Relaxed structures from a DFT study of one Mo atom on free-standing pristine monolayer h-BN, at 4% biaxial tension

They can include metastable forms and reference structures, such as a clean host or a free molecule. Learned potentials proposed many of the starting structures, and made any amorphous part.

A slab (B36MoN36), relaxed in r2SCAN+rVV10:
73
Lattice="15.5963 0 0 -7.7981 13.5068 0 0 0 14" pbc="T T F"
N 1.281 0.743 5.558
N 3.882 0.742 5.563
N 6.48 0.742 5.569
N 9.079 0.742 5.57
N 11.677 0.742 5.569
N 14.276 0.742 5.563
B -0.026 1.497 5.565
B 2.587 1.496 5.565
B 5.182 1.493 5.568
B 7.78 1.493 5.571
B 10.378 1.493 5.57
B 12.975 1.493 5.568
N -0.02 2.995 5.563
N 2.581 2.995 5.563
N 5.18 2.994 5.569
N 7.779 2.993 5.571
N 10.378 2.993 5.571
N 12.977 2.994 5.569
B -1.321 3.745 5.568
B 1.281 3.746 5.565
B 3.882 3.745 5.568
B 6.48 3.744 5.571
B 9.079 3.744 5.571
B 11.677 3.744 5.571
N -1.319 5.245 5.569
N 1.281 5.244 5.568
N 3.881 5.245 5.569
N 6.48 5.244 5.571
N 9.079 5.244 5.571
N 11.678 5.244 5.57
B -2.619 5.995 5.57
B -0.02 5.995 5.57
B 2.581 5.995 5.57
B 5.18 5.995 5.571
B 7.779 5.995 5.571
B 10.378 5.995 5.571
N -2.618 7.495 5.57
N -0.019 7.495 5.57
N 2.58 7.495 5.571
N 5.18 7.495 5.571
N 7.779 7.495 5.57
N 10.379 7.495 5.57
B -3.918 8.245 5.57
B -1.319 8.246 5.571
B 1.281 8.246 5.571
B 3.88 8.246 5.571
B 6.479 8.245 5.57
B 9.079 8.245 5.57
N -3.918 9.746 5.568
N -1.319 9.746 5.57
N 1.281 9.747 5.571
N 3.88 9.746 5.57
N 6.479 9.746 5.568
N 9.079 9.746 5.568
B -5.217 10.494 5.567
B -2.618 10.496 5.569
B -0.019 10.497 5.571
B 2.58 10.497 5.571
B 5.179 10.496 5.569
B 7.778 10.494 5.567
N -5.216 11.996 5.563
N -2.618 11.998 5.567
N -0.019 11.998 5.57
N 2.58 11.998 5.57
N 5.179 11.998 5.567
N 7.778 11.996 5.562
B -6.517 12.74 5.567
B -3.916 12.747 5.565
B -1.318 12.748 5.569
B 1.281 12.748 5.571
B 3.879 12.748 5.569
B 6.478 12.747 5.565
Mo 1.279 0.615 8.442

A slab (B36MoN36, net moment 4 μB), relaxed in r2SCAN+rVV10:
73
Lattice="15.5963 0 0 -7.7981 13.5068 0 0 0 14" pbc="T T F"
N 1.303 0.748 5.56
N 14.291 0.748 5.56
N 3.899 0.75 5.563
N 6.498 0.75 5.566
N 9.096 0.75 5.566
N 11.694 0.75 5.563
B -0.001 1.5 5.584
B 2.603 1.501 5.563
B 5.199 1.501 5.565
B 7.797 1.501 5.566
B 10.395 1.501 5.566
B 12.991 1.501 5.563
N -0.001 3.006 5.56
N 2.599 3.002 5.564
N 5.198 3.002 5.566
N 7.797 3.002 5.566
N 10.396 3.002 5.566
N 12.995 3.002 5.564
B -1.304 3.755 5.563
B 1.301 3.755 5.562
B 3.899 3.753 5.566
B 6.498 3.752 5.567
B 9.096 3.752 5.567
B 11.694 3.753 5.566
N -1.302 5.254 5.563
N 1.299 5.254 5.563
N 3.898 5.253 5.566
N 6.497 5.253 5.566
N 9.096 5.253 5.567
N 11.695 5.253 5.566
B -2.602 6.004 5.566
B -0.001 6.004 5.565
B 2.599 6.004 5.566
B 5.198 6.003 5.567
B 7.797 6.003 5.567
B 10.396 6.003 5.567
N -2.601 7.504 5.566
N -0.001 7.504 5.565
N 2.598 7.504 5.566
N 5.198 7.504 5.566
N 7.797 7.503 5.566
N 10.396 7.504 5.566
B -3.901 8.254 5.566
B -1.301 8.254 5.566
B 1.299 8.254 5.566
B 3.898 8.254 5.566
B 6.497 8.254 5.567
B 9.096 8.254 5.567
N -3.9 9.754 5.566
N -1.301 9.755 5.566
N 1.298 9.755 5.566
N 3.898 9.754 5.566
N 6.497 9.754 5.566
N 9.097 9.754 5.566
B -5.2 10.504 5.566
B -2.601 10.505 5.566
B -0.001 10.505 5.566
B 2.598 10.505 5.566
B 5.197 10.504 5.565
B 7.797 10.503 5.566
N -5.199 12.005 5.563
N -2.6 12.006 5.565
N -0.001 12.006 5.566
N 2.598 12.006 5.565
N 5.197 12.005 5.563
N 7.797 12.005 5.564
B -6.498 12.752 5.563
B -3.899 12.756 5.565
B -1.301 12.756 5.566
B 1.298 12.756 5.566
B 3.897 12.756 5.565
B 6.495 12.752 5.563
Mo -0.005 1.515 8.44

A slab (B36MoN36, net moment 4 μB), relaxed in r2SCAN+rVV10:
73
Lattice="15.5963 0 0 -7.7981 13.5068 0 0 0 14" pbc="T T F"
N 1.299 0.751 5.555
N 3.9 0.751 5.559
N 6.498 0.751 5.563
N 9.097 0.751 5.563
N 11.696 0.751 5.563
N 14.294 0.751 5.559
B -0.008 1.505 5.562
B 2.605 1.505 5.562
B 5.2 1.502 5.562
B 7.798 1.502 5.564
B 10.396 1.502 5.564
B 12.993 1.502 5.562
N -0.002 3.004 5.559
N 2.599 3.003 5.559
N 5.199 3.002 5.563
N 7.797 3.002 5.563
N 10.396 3.002 5.564
N 12.995 3.002 5.563
B -1.303 3.754 5.562
B 1.299 3.754 5.561
B 3.9 3.754 5.562
B 6.498 3.753 5.564
B 9.097 3.753 5.564
B 11.695 3.753 5.564
N -1.301 5.253 5.563
N 1.299 5.253 5.562
N 3.899 5.253 5.563
N 6.498 5.253 5.563
N 9.097 5.253 5.564
N 11.696 5.253 5.564
B -2.601 6.004 5.564
B -0.001 6.004 5.563
B 2.599 6.004 5.563
B 5.199 6.004 5.564
B 7.797 6.003 5.564
B 10.396 6.003 5.564
N -2.6 7.504 5.563
N -0.001 7.504 5.563
N 2.599 7.504 5.563
N 5.198 7.504 5.563
N 7.797 7.504 5.564
N 10.397 7.504 5.564
B -3.9 8.254 5.564
B -1.301 8.254 5.564
B 1.299 8.255 5.564
B 3.898 8.254 5.564
B 6.498 8.254 5.564
B 9.097 8.253 5.564
N -3.9 9.755 5.563
N -1.301 9.755 5.563
N 1.299 9.755 5.563
N 3.898 9.755 5.563
N 6.497 9.754 5.563
N 9.097 9.754 5.563
B -5.199 10.503 5.562
B -2.6 10.505 5.563
B -0.001 10.506 5.564
B 2.598 10.506 5.564
B 5.198 10.505 5.563
B 7.797 10.503 5.562
N -5.199 12.005 5.559
N -2.6 12.006 5.562
N -0.001 12.006 5.563
N 2.598 12.006 5.563
N 5.198 12.006 5.562
N 7.796 12.005 5.559
B -6.499 12.749 5.562
B -3.898 12.756 5.561
B -1.3 12.757 5.563
B 1.299 12.757 5.564
B 3.897 12.757 5.563
B 6.496 12.756 5.561
Mo 1.269 0.731 8.445

A slab (B36MoN36, net moment 4 μB), relaxed in r2SCAN+rVV10:
73
Lattice="15.5963 0 0 -7.7981 13.5068 0 0 0 14" pbc="T T F"
N 1.294 0.753 5.559
N 3.894 0.754 5.564
N 6.493 0.754 5.568
N 9.091 0.754 5.568
N 11.69 0.754 5.567
N 14.288 0.753 5.562
B -0.013 1.508 5.57
B 2.6 1.507 5.565
B 5.195 1.505 5.567
B 7.792 1.504 5.568
B 10.39 1.504 5.568
B 12.987 1.505 5.566
N -0.007 3.007 5.562
N 2.594 3.006 5.563
N 5.193 3.005 5.567
N 7.792 3.005 5.568
N 10.391 3.005 5.568
N 12.99 3.005 5.567
B -1.308 3.757 5.566
B 1.294 3.757 5.564
B 3.895 3.757 5.567
B 6.493 3.755 5.568
B 9.091 3.755 5.569
B 11.69 3.756 5.568
N -1.307 5.256 5.567
N 1.293 5.256 5.566
N 3.893 5.256 5.567
N 6.492 5.256 5.568
N 9.091 5.256 5.568
N 11.69 5.256 5.568
B -2.607 6.007 5.568
B -0.007 6.007 5.567
B 2.593 6.007 5.567
B 5.193 6.006 5.568
B 7.792 6.006 5.569
B 10.391 6.006 5.569
N -2.606 7.507 5.568
N -0.007 7.507 5.568
N 2.593 7.507 5.568
N 5.193 7.507 5.568
N 7.792 7.507 5.568
N 10.391 7.507 5.568
B -3.906 8.257 5.568
B -1.306 8.257 5.568
B 1.293 8.257 5.568
B 3.893 8.257 5.568
B 6.492 8.257 5.568
B 9.091 8.256 5.568
N -3.905 9.757 5.568
N -1.306 9.758 5.568
N 1.293 9.758 5.568
N 3.893 9.758 5.568
N 6.492 9.757 5.567
N 9.091 9.757 5.567
B -5.205 10.506 5.567
B -2.606 10.508 5.568
B -0.006 10.508 5.568
B 2.593 10.508 5.568
B 5.192 10.508 5.567
B 7.791 10.506 5.567
N -5.204 12.008 5.564
N -2.606 12.009 5.567
N -0.006 12.009 5.568
N 2.593 12.009 5.568
N 5.192 12.009 5.566
N 7.791 12.008 5.563
B -6.504 12.752 5.565
B -3.904 12.759 5.566
B -1.306 12.76 5.568
B 1.293 12.76 5.568
B 3.892 12.76 5.567
B 6.49 12.758 5.564
Mo 1.014 0.906 8.441

A slab (B36MoN36), relaxed in r2SCAN+rVV10:
73
Lattice="15.5963 0 0 -7.7981 13.5068 0 0 0 14" pbc="T T F"
Mo 0.039 0.208 6.137
N 1.613 1.397 6.488
B 0.415 2.117 6.62
B 2.753 1.712 7.276
N 14.136 0.484 7.44
N 0.097 3.267 7.369
B -6.61 12.453 7.395
N 3.912 0.788 7.558
B 12.989 1.411 7.579
N 13.05 2.956 7.583
B -1.271 3.808 7.562
B 1.39 3.921 7.646
N -5.245 11.948 7.624
B -3.947 12.777 7.6
N 6.493 0.747 7.737
N 11.667 0.696 7.729
B 5.212 1.514 7.701
B 10.39 1.465 7.74
N 10.423 2.965 7.72
N 2.688 3.151 7.68
B 11.736 3.706 7.679
N 11.717 5.218 7.723
N -1.299 5.289 7.726
B -2.602 6.004 7.744
B -5.224 10.447 7.741
B -2.639 10.508 7.737
N 7.693 11.813 7.742
N -2.65 12.014 7.694
B 6.354 12.572 7.734
B -1.337 12.758 7.727
N 9.083 0.727 7.76
B 7.797 1.487 7.756
N 5.232 3.019 7.762
N 7.82 2.982 7.763
B 6.526 3.743 7.781
B 9.123 3.719 7.751
B 3.961 3.828 7.791
N 6.519 5.236 7.808
N 9.118 5.215 7.765
N 3.933 5.305 7.848
N 1.336 5.364 7.816
B 5.222 6.003 7.836
B 7.815 5.963 7.796
B 10.413 5.959 7.755
B 0.002 6.051 7.778
B 2.629 6.062 7.847
N -2.613 7.501 7.766
N -0.021 7.534 7.797
N 2.59 7.531 7.843
N 5.191 7.479 7.844
N 7.798 7.451 7.812
N 10.4 7.459 7.773
B -3.913 8.229 7.766
B 3.882 8.233 7.847
B 6.483 8.184 7.838
B 9.095 8.189 7.793
B -1.327 8.266 7.777
B 1.278 8.269 7.818
N -3.923 9.729 7.754
N 3.847 9.706 7.848
N 9.075 9.677 7.785
N -1.338 9.763 7.765
N 1.259 9.754 7.807
B 7.738 10.35 7.809
B -0.041 10.507 7.776
B 2.554 10.48 7.822
N -0.043 12 7.76
N 2.544 11.972 7.802
B 1.259 12.738 7.774
B 3.838 12.696 7.796
N 6.446 9.653 7.852
B 5.134 10.405 7.863
N 5.091 11.872 7.854
